Relaxed surfaces of SrTa2O6 (Pnma)

Miller indices refer to the conventional cell with roughly a = 11.0 Å, b = 7.6 Å, c = 5.6 Å. A slab's termination, or an adsorbate's site, needn't be the most stable one. Unless it was free, the lattice is the bulk crystal's, which may come from another functional.

A (010) slab with H2O added as an adsorbate (2 H, 49 O, 8 Sr and 16 Ta atoms), relaxed in r2SCAN with the first 30 atoms held:
75
Lattice="-11.25 0 0 -5.625 -11.0439 0 0 0 23.0379" pbc="T T F"
O -10.859 -7.213 6.348
O -5.234 -7.213 6.348
O -10.405 -4.11 6.283
O -4.78 -4.109 6.282
Sr -8.783 -5.94 6.393
Sr -3.158 -5.94 6.393
O -13.273 -8.006 7.774
O -7.648 -8.006 7.774
O -12.399 -2.526 7.775
O -6.774 -2.526 7.775
O -12.513 -5.354 7.886
O -6.888 -5.354 7.886
Ta -11.069 -3.928 7.933
Ta -5.444 -3.928 7.933
Ta -11.447 -7.125 8.041
Ta -5.822 -7.125 8.041
O -12.882 -10.827 8.159
O -7.256 -10.827 8.16
O -10.083 -5.715 8.501
O -4.458 -5.715 8.501
O -9.441 -2.969 8.645
O -3.816 -2.969 8.645
Ta -14.202 -9.471 8.663
Ta -8.577 -9.471 8.663
O -10.36 -8.629 8.715
O -4.735 -8.628 8.715
Ta -8.169 -1.505 8.671
Ta -2.544 -1.505 8.671
O -9.627 -0.155 8.672
O -4.002 -0.155 8.672
O -6.501 -7.01 10.141
O -11.628 -3.859 10.142
O -12.115 -6.997 10.154
Sr -2.702 -5.062 10.153
Sr -8.271 -5.036 10.17
O -5.932 -3.884 10.192
Sr -11.397 -10.591 10.363
Sr -5.761 -10.574 10.367
O -13.704 -9.378 10.396
O -8.09 -9.389 10.402
O -7.591 -1.474 10.382
O -1.943 -1.452 10.382
O -3.654 -3.118 11.709
O -10.078 -5.682 11.845
O -9.341 -3.114 11.823
O -10.263 -8.499 11.914
O -4.65 -8.53 11.881
Ta -11.532 -7.033 11.865
Ta -5.909 -7.048 11.851
O -4.429 -5.749 11.853
Ta -11.122 -3.954 11.871
Ta -5.464 -3.974 11.963
O -9.62 -0.199 12.031
O -3.996 -0.208 12.027
O -12.437 -5.31 12.407
O -6.81 -5.335 12.37
Ta -2.64 -1.622 12.433
Ta -8.255 -1.607 12.488
O -12.813 -10.871 12.641
Ta -14.258 -9.451 12.597
Ta -8.628 -9.46 12.612
O -7.199 -10.903 12.666
O -6.433 -2.462 12.728
O -7.301 -8.07 12.776
O -12.942 -8.037 12.765
O -12.07 -2.493 12.756
H -3.91 -4.874 13.989
O -4.557 -4.164 14.103
O -3.308 -1.841 14.125
Sr -10.909 -0.417 14.134
Sr -5.321 -0.421 14.125
H -4.012 -3.338 14.247
O -8.836 -1.69 14.186
O -9.293 -9.67 14.261
O -14.918 -9.632 14.251

A (010) slab with H2O added as an adsorbate (2 H, 49 O, 8 Sr and 16 Ta atoms), relaxed in r2SCAN with the first 30 atoms held:
75
Lattice="-11.25 0 0 -5.625 -11.0439 0 0 0 23.0379" pbc="T T F"
O -10.859 -7.213 6.348
O -5.234 -7.213 6.348
O -10.405 -4.11 6.283
O -4.78 -4.109 6.282
Sr -8.783 -5.94 6.393
Sr -3.158 -5.94 6.393
O -13.273 -8.006 7.774
O -7.648 -8.006 7.774
O -12.399 -2.526 7.775
O -6.774 -2.526 7.775
O -12.513 -5.354 7.886
O -6.888 -5.354 7.886
Ta -11.069 -3.928 7.933
Ta -5.444 -3.928 7.933
Ta -11.447 -7.125 8.041
Ta -5.822 -7.125 8.041
O -12.882 -10.827 8.159
O -7.256 -10.827 8.16
O -10.083 -5.715 8.501
O -4.458 -5.715 8.501
O -9.441 -2.969 8.645
O -3.816 -2.969 8.645
Ta -14.202 -9.471 8.663
Ta -8.577 -9.471 8.663
O -10.36 -8.629 8.715
O -4.735 -8.628 8.715
Ta -8.169 -1.505 8.671
Ta -2.544 -1.505 8.671
O -9.627 -0.155 8.672
O -4.002 -0.155 8.672
O -11.613 -3.854 10.144
O -5.993 -3.853 10.141
O -12.101 -6.997 10.153
O -6.487 -6.993 10.153
Sr -8.306 -5.053 10.165
Sr -2.678 -5.065 10.169
Sr -11.396 -10.585 10.369
Sr -5.761 -10.587 10.386
O -13.702 -9.371 10.393
O -8.084 -9.38 10.4
O -7.588 -1.471 10.383
O -1.968 -1.472 10.388
O -9.34 -3.101 11.834
O -3.708 -3.107 11.813
O -10.242 -8.491 11.926
O -4.625 -8.481 11.897
Ta -11.52 -7.025 11.868
Ta -5.9 -7.023 11.865
O -10.066 -5.674 11.864
O -4.447 -5.674 11.863
Ta -11.119 -3.946 11.878
Ta -5.499 -3.941 11.875
O -9.61 -0.178 12.046
O -3.994 -0.192 12.038
O -12.434 -5.309 12.378
O -6.814 -5.302 12.378
Ta -8.265 -1.587 12.502
Ta -2.626 -1.606 12.484
O -12.798 -10.867 12.637
O -7.183 -10.89 12.636
Ta -8.613 -9.457 12.602
Ta -14.245 -9.44 12.605
O -7.293 -8.054 12.766
O -12.913 -8.039 12.763
O -12.076 -2.497 12.759
O -6.426 -2.475 12.754
Sr -5.325 -0.419 14.132
O -8.807 -1.67 14.205
O -3.237 -1.703 14.189
O -9.231 -9.667 14.283
O -14.875 -9.601 14.265
Sr -10.904 -0.364 14.251
H -2.268 -0.847 15.394
H -7.863 -10.397 15.504
O -1.714 -0.129 15.779

A (010) slab with NH3 added as an adsorbate (3 H, 1 N, 48 O, 8 Sr and 16 Ta atoms), relaxed in r2SCAN with the first 30 atoms held:
76
Lattice="-11.25 0 0 -5.625 -11.0439 0 0 0 23.0379" pbc="T T F"
O -10.859 -7.213 6.348
O -5.234 -7.213 6.348
O -10.405 -4.11 6.283
O -4.78 -4.109 6.282
Sr -8.783 -5.94 6.393
Sr -3.158 -5.94 6.393
O -13.273 -8.006 7.774
O -7.648 -8.006 7.774
O -12.399 -2.526 7.775
O -6.774 -2.526 7.775
O -12.513 -5.354 7.886
O -6.888 -5.354 7.886
Ta -11.069 -3.928 7.933
Ta -5.444 -3.928 7.933
Ta -11.447 -7.125 8.041
Ta -5.822 -7.125 8.041
O -12.882 -10.827 8.159
O -7.256 -10.827 8.16
O -10.083 -5.715 8.501
O -4.458 -5.715 8.501
O -9.441 -2.969 8.645
O -3.816 -2.969 8.645
Ta -14.202 -9.471 8.663
Ta -8.577 -9.471 8.663
O -10.36 -8.629 8.715
O -4.735 -8.628 8.715
Ta -8.169 -1.505 8.671
Ta -2.544 -1.505 8.671
O -9.627 -0.155 8.672
O -4.002 -0.155 8.672
O -11.615 -3.855 10.142
O -5.984 -3.855 10.144
O -12.115 -6.992 10.153
O -6.484 -6.993 10.151
Sr -8.302 -5.057 10.164
Sr -2.68 -5.052 10.167
Sr -11.387 -10.592 10.379
Sr -5.772 -10.586 10.37
O -13.705 -9.377 10.398
O -8.078 -9.374 10.394
O -7.589 -1.472 10.384
O -1.964 -1.471 10.384
O -9.33 -3.109 11.823
O -3.709 -3.104 11.837
O -10.25 -8.481 11.903
O -4.621 -8.487 11.906
Ta -11.524 -7.024 11.863
Ta -5.902 -7.026 11.865
O -10.068 -5.678 11.857
O -4.442 -5.677 11.866
Ta -11.116 -3.942 11.874
Ta -5.49 -3.946 11.878
O -9.619 -0.187 12.037
O -3.984 -0.183 12.047
O -12.429 -5.303 12.389
O -6.808 -5.307 12.382
Ta -8.248 -1.601 12.501
Ta -2.63 -1.591 12.507
O -12.809 -10.881 12.637
O -7.174 -10.872 12.647
Ta -14.244 -9.452 12.593
Ta -8.625 -9.447 12.612
O -12.916 -8.051 12.772
O -7.289 -8.043 12.766
O -12.048 -2.48 12.756
O -6.44 -2.495 12.763
Sr -10.922 -0.416 14.132
O -8.847 -1.684 14.191
O -3.183 -1.681 14.209
Sr -5.305 -0.408 14.21
O -14.88 -9.638 14.268
O -9.264 -9.608 14.269
H -13.246 -9.765 15.478
N -12.338 -9.929 15.922
H -11.849 -9.039 15.914
H -12.529 -10.136 16.896

A (010) slab with NH3 added as an adsorbate (3 H, 1 N, 48 O, 8 Sr and 16 Ta atoms), relaxed in r2SCAN with the first 30 atoms held:
76
Lattice="-11.25 0 0 -5.625 -11.0439 0 0 0 23.0379" pbc="T T F"
O -10.859 -7.213 6.348
O -5.234 -7.213 6.348
O -10.405 -4.11 6.283
O -4.78 -4.109 6.282
Sr -8.783 -5.94 6.393
Sr -3.158 -5.94 6.393
O -13.273 -8.006 7.774
O -7.648 -8.006 7.774
O -12.399 -2.526 7.775
O -6.774 -2.526 7.775
O -12.513 -5.354 7.886
O -6.888 -5.354 7.886
Ta -11.069 -3.928 7.933
Ta -5.444 -3.928 7.933
Ta -11.447 -7.125 8.041
Ta -5.822 -7.125 8.041
O -12.882 -10.827 8.159
O -7.256 -10.827 8.16
O -10.083 -5.715 8.501
O -4.458 -5.715 8.501
O -9.441 -2.969 8.645
O -3.816 -2.969 8.645
Ta -14.202 -9.471 8.663
Ta -8.577 -9.471 8.663
O -10.36 -8.629 8.715
O -4.735 -8.628 8.715
Ta -8.169 -1.505 8.671
Ta -2.544 -1.505 8.671
O -9.627 -0.155 8.672
O -4.002 -0.155 8.672
O -6.52 -7.011 10.128
Sr -2.697 -5.048 10.145
O -11.622 -3.855 10.144
O -12.116 -6.992 10.152
Sr -8.27 -5.03 10.168
O -5.932 -3.882 10.19
Sr -11.394 -10.594 10.36
Sr -5.763 -10.585 10.365
O -13.702 -9.378 10.395
O -8.087 -9.387 10.401
O -7.592 -1.474 10.384
O -1.955 -1.46 10.384
Ta -5.902 -7.051 11.828
O -4.43 -5.76 11.791
O -10.076 -5.681 11.848
O -9.337 -3.115 11.829
O -3.655 -3.127 11.781
O -10.261 -8.494 11.906
O -4.651 -8.538 11.873
Ta -11.531 -7.031 11.862
Ta -11.121 -3.952 11.874
Ta -5.455 -3.979 11.968
O -9.618 -0.2 12.032
O -3.992 -0.201 12.028
O -12.434 -5.308 12.407
O -6.798 -5.348 12.388
Ta -8.251 -1.608 12.491
Ta -2.633 -1.609 12.468
O -12.813 -10.871 12.639
Ta -14.258 -9.451 12.592
Ta -8.618 -9.449 12.601
O -7.187 -10.888 12.654
O -6.439 -2.469 12.737
O -7.294 -8.063 12.774
O -12.94 -8.038 12.764
O -12.06 -2.488 12.765
H -3.967 -5.048 14.124
Sr -10.91 -0.415 14.127
Sr -5.306 -0.381 14.111
O -14.919 -9.624 14.249
N -4.625 -4.277 14.176
O -8.832 -1.69 14.192
O -3.258 -1.741 14.169
O -9.285 -9.641 14.254
H -4.091 -3.444 14.446
H -5.314 -4.488 14.888

A (010) slab with NH3 added as an adsorbate (3 H, 1 N, 48 O, 8 Sr and 16 Ta atoms), relaxed in r2SCAN with the first 30 atoms held:
76
Lattice="-11.25 0 0 -5.625 -11.0439 0 0 0 23.0379" pbc="T T F"
O -10.859 -7.213 6.348
O -5.234 -7.213 6.348
O -10.405 -4.11 6.283
O -4.78 -4.109 6.282
Sr -8.783 -5.94 6.393
Sr -3.158 -5.94 6.393
O -13.273 -8.006 7.774
O -7.648 -8.006 7.774
O -12.399 -2.526 7.775
O -6.774 -2.526 7.775
O -12.513 -5.354 7.886
O -6.888 -5.354 7.886
Ta -11.069 -3.928 7.933
Ta -5.444 -3.928 7.933
Ta -11.447 -7.125 8.041
Ta -5.822 -7.125 8.041
O -12.882 -10.827 8.159
O -7.256 -10.827 8.16
O -10.083 -5.715 8.501
O -4.458 -5.715 8.501
O -9.441 -2.969 8.645
O -3.816 -2.969 8.645
Ta -14.202 -9.471 8.663
Ta -8.577 -9.471 8.663
O -10.36 -8.629 8.715
O -4.735 -8.628 8.715
Ta -8.169 -1.505 8.671
Ta -2.544 -1.505 8.671
O -9.627 -0.155 8.672
O -4.002 -0.155 8.672
Sr -8.297 -5.047 10.137
O -5.985 -3.86 10.144
O -11.64 -3.838 10.117
O -12.069 -6.992 10.185
O -6.498 -6.993 10.151
Sr -2.65 -5.135 10.171
Sr -11.395 -10.554 10.363
Sr -5.761 -10.592 10.361
O -13.723 -9.386 10.399
O -8.068 -9.388 10.398
O -7.582 -1.469 10.383
O -1.965 -1.462 10.388
O -10.241 -8.53 11.83
O -10.048 -5.643 11.786
Ta -11.116 -3.944 11.839
O -9.326 -3.098 11.81
O -3.696 -3.13 11.837
O -4.662 -8.51 11.894
Ta -11.475 -7.032 11.935
Ta -5.919 -7.038 11.863
O -4.453 -5.7 11.861
Ta -5.486 -3.96 11.873
O -9.621 -0.207 12.032
O -3.985 -0.214 12.029
O -12.416 -5.276 12.385
O -6.811 -5.308 12.393
Ta -8.251 -1.605 12.489
Ta -2.614 -1.623 12.494
O -12.809 -10.877 12.647
Ta -14.262 -9.454 12.592
Ta -8.63 -9.469 12.57
O -7.187 -10.876 12.664
O -12.969 -8.045 12.722
O -7.336 -8.041 12.765
O -12.038 -2.472 12.754
O -6.421 -2.493 12.759
Sr -5.296 -0.464 14.108
Sr -10.905 -0.426 14.132
O -9.361 -9.59 14.222
N -10.799 -6.991 14.216
O -8.83 -1.703 14.189
O -3.202 -1.698 14.193
O -14.917 -9.634 14.253
H -10.091 -6.285 14.386
H -10.383 -7.893 14.466
H -11.591 -6.808 14.821

A (010) slab (48 O, 8 Sr and 16 Ta atoms), relaxed in r2SCAN with the first 30 atoms held:
72
Lattice="-11.25 0 0 -5.625 -11.0439 0 0 0 23.0379" pbc="T T F"
O -10.859 -7.213 6.348
O -5.234 -7.213 6.348
O -10.405 -4.11 6.283
O -4.78 -4.109 6.282
Sr -8.783 -5.94 6.393
Sr -3.158 -5.94 6.393
O -13.273 -8.006 7.774
O -7.648 -8.006 7.774
O -12.399 -2.526 7.775
O -6.774 -2.526 7.775
O -12.513 -5.354 7.886
O -6.888 -5.354 7.886
Ta -11.069 -3.928 7.933
Ta -5.444 -3.928 7.933
Ta -11.447 -7.125 8.041
Ta -5.822 -7.125 8.041
O -12.882 -10.827 8.159
O -7.256 -10.827 8.16
O -10.083 -5.715 8.501
O -4.458 -5.715 8.501
O -9.441 -2.969 8.645
O -3.816 -2.969 8.645
Ta -14.202 -9.471 8.663
Ta -8.577 -9.471 8.663
O -10.36 -8.629 8.715
O -4.735 -8.628 8.715
Ta -8.169 -1.505 8.671
Ta -2.544 -1.505 8.671
O -9.627 -0.155 8.672
O -4.002 -0.155 8.672
O -11.613 -3.856 10.144
O -5.989 -3.855 10.144
O -12.114 -6.994 10.152
O -6.487 -6.994 10.152
Sr -8.305 -5.059 10.167
Sr -2.681 -5.06 10.169
Sr -11.391 -10.584 10.372
Sr -5.767 -10.585 10.371
O -13.706 -9.38 10.397
O -8.08 -9.379 10.397
O -7.588 -1.47 10.384
O -1.964 -1.471 10.385
O -9.331 -3.111 11.823
O -3.706 -3.112 11.824
O -10.253 -8.489 11.894
O -4.627 -8.489 11.894
Ta -11.528 -7.029 11.865
Ta -5.903 -7.03 11.865
O -10.07 -5.68 11.863
O -4.446 -5.681 11.864
Ta -11.116 -3.948 11.876
Ta -5.493 -3.948 11.877
O -9.616 -0.192 12.037
O -3.99 -0.193 12.037
O -12.436 -5.306 12.38
O -6.812 -5.306 12.38
Ta -8.253 -1.602 12.499
Ta -2.627 -1.603 12.499
Ta -14.25 -9.45 12.603
Ta -8.625 -9.45 12.603
O -12.806 -10.879 12.651
O -7.18 -10.878 12.65
O -12.922 -8.048 12.767
O -7.296 -8.048 12.767
O -12.054 -2.486 12.762
O -6.43 -2.487 12.763
Sr -10.915 -0.411 14.147
Sr -5.288 -0.411 14.149
O -8.843 -1.689 14.191
O -3.215 -1.688 14.193
O -14.914 -9.631 14.254
O -9.289 -9.631 14.254
